Relaxed structures from a DFT study of H2O adsorbed on Ge(100)-(2×1), with one OH and one H on each dimer, and every OH on the same side of the row

They can include metastable forms and reference structures, such as a clean host or a free molecule. Learned potentials proposed many of the starting structures, and made any amorphous part.

A slab (Ge56H26O5), relaxed in r2SCAN+rVV10 with the first 32 atoms held:
87
Lattice="11.3135 0 0 0 11.3135 0 0 0 28" pbc="T T F"
H 3.679 0.85 5.012
H 9.329 0.845 5
H 4.81 1.982 5.005
H 10.466 1.981 5.005
H 0.845 3.673 5
H 6.507 3.678 5.011
H 1.98 4.81 5.005
H 7.639 4.811 5.005
H 3.673 6.502 5
H 9.335 6.507 5.012
H 4.809 7.638 5.005
H 10.467 7.639 5.005
H 0.85 9.335 5.012
H 6.502 9.33 5
H 1.982 10.467 5.005
H 7.637 10.466 5.005
Ge 2.828 0 5.94
Ge 8.485 0 5.94
Ge 0 2.828 5.94
Ge 5.657 2.828 5.94
Ge 2.828 5.657 5.94
Ge 8.485 5.657 5.94
Ge 0 8.485 5.94
Ge 5.657 8.485 5.94
Ge 1.414 1.414 7.354
Ge 7.071 1.414 7.354
Ge 4.243 4.243 7.354
Ge 9.899 4.243 7.354
Ge 1.414 7.071 7.354
Ge 7.071 7.071 7.354
Ge 4.243 9.899 7.354
Ge 9.899 9.899 7.354
Ge 11.294 0.022 8.762
Ge 2.806 2.849 8.761
Ge 8.511 2.809 8.757
Ge 0.014 5.636 8.759
Ge 5.636 5.679 8.761
Ge 2.849 8.471 8.761
Ge 8.463 8.506 8.762
Ge 5.675 11.287 8.758
Ge 4.236 1.403 10.086
Ge 7.083 4.249 10.085
Ge 9.895 7.069 10.096
Ge 1.42 9.908 10.099
Ge 1.403 4.239 10.247
Ge 4.245 7.079 10.249
Ge 9.901 1.417 10.251
Ge 7.066 9.896 10.252
Ge 5.684 2.802 11.423
Ge 2.832 0.003 11.485
Ge 8.48 5.661 11.476
Ge 0.015 8.474 11.451
Ge 11.307 2.832 11.721
Ge 2.817 5.664 11.684
Ge 5.654 8.486 11.722
Ge 8.487 11.311 11.697
Ge 4.321 4.157 12.919
Ge 1.478 1.351 13.042
Ge 7.006 1.482 13.008
Ge 9.822 4.324 13.025
Ge 7.141 7.01 13.036
Ge 1.343 7.138 13.017
Ge 9.971 9.813 12.976
Ge 4.172 9.968 13.032
Ge 3.403 2.322 14.226
Ge 6.168 5.09 14.207
Ge 0.519 10.765 14.25
Ge 5.151 0.515 14.275
Ge 7.966 3.338 14.279
Ge 10.801 6.177 14.289
Ge 9.035 7.961 14.277
Ge 2.309 8.997 14.279
H 5.513 0.178 15.732
H 8.307 2.978 15.733
H 11.181 5.805 15.73
H 2.662 8.632 15.732
O 3.141 3.051 15.861
O 5.594 5.56 15.871
O 5.909 8.267 15.946
O 8.681 8.495 15.94
O 0.076 11.278 15.916
H 4.86 4.993 16.144
H 5.673 7.32 16.052
H 7.712 8.465 16.079
H 10.719 10.691 16.286
H 2.623 2.48 16.438
H 5.375 8.744 16.586

A slab (Ge56H26O5), relaxed in r2SCAN+rVV10 with the first 32 atoms held:
87
Lattice="11.3135 0 0 0 11.3135 0 0 0 28" pbc="T T F"
H 3.679 0.85 5.012
H 9.329 0.845 5
H 4.81 1.982 5.005
H 10.466 1.981 5.005
H 0.845 3.673 5
H 6.507 3.678 5.011
H 1.98 4.81 5.005
H 7.639 4.811 5.005
H 3.673 6.502 5
H 9.335 6.507 5.012
H 4.809 7.638 5.005
H 10.467 7.639 5.005
H 0.85 9.335 5.012
H 6.502 9.33 5
H 1.982 10.467 5.005
H 7.637 10.466 5.005
Ge 2.828 0 5.94
Ge 8.485 0 5.94
Ge 0 2.828 5.94
Ge 5.657 2.828 5.94
Ge 2.828 5.657 5.94
Ge 8.485 5.657 5.94
Ge 0 8.485 5.94
Ge 5.657 8.485 5.94
Ge 1.414 1.414 7.354
Ge 7.071 1.414 7.354
Ge 4.243 4.243 7.354
Ge 9.899 4.243 7.354
Ge 1.414 7.071 7.354
Ge 7.071 7.071 7.354
Ge 4.243 9.899 7.354
Ge 9.899 9.899 7.354
Ge 11.29 0.02 8.76
Ge 8.497 2.805 8.76
Ge 2.809 2.851 8.76
Ge 0.025 5.644 8.761
Ge 5.635 5.676 8.761
Ge 2.843 8.458 8.759
Ge 8.466 8.507 8.761
Ge 5.683 11.299 8.76
Ge 4.258 1.429 10.091
Ge 7.062 4.236 10.095
Ge 9.909 7.083 10.095
Ge 1.403 9.888 10.089
Ge 9.888 1.408 10.248
Ge 1.42 4.25 10.248
Ge 4.234 7.063 10.25
Ge 7.076 9.905 10.25
Ge 8.512 5.634 11.433
Ge 2.861 11.284 11.417
Ge 5.643 2.848 11.498
Ge 11.302 8.501 11.496
Ge 8.481 0.001 11.728
Ge 11.304 2.835 11.678
Ge 2.827 5.654 11.727
Ge 5.657 8.482 11.683
Ge 1.495 1.326 12.905
Ge 7.156 6.987 12.935
Ge 6.995 1.496 13.025
Ge 9.834 4.306 13.012
Ge 1.334 7.143 13.023
Ge 4.183 9.961 13.002
Ge 4.31 4.194 13.085
Ge 9.955 9.84 13.08
Ge 3.332 2.246 14.214
Ge 0.595 10.81 14.229
Ge 5.138 0.506 14.268
Ge 7.976 3.347 14.281
Ge 6.247 5.165 14.268
Ge 10.793 6.165 14.28
Ge 8.987 7.917 14.259
Ge 2.329 8.993 14.269
H 5.473 0.142 15.725
H 8.359 2.987 15.726
H 11.157 5.79 15.725
H 2.694 8.655 15.723
O 0.403 0.256 15.865
O 2.759 2.607 15.904
O 6.026 5.868 15.899
O 8.451 8.334 15.92
H 2.045 2 16.147
H 7.752 7.724 16.195
H 5.707 5.155 16.483
H 11.301 10.979 16.502
H 4.236 3.102 16.749
O 5.155 3.42 16.865
H 5.591 2.782 17.434
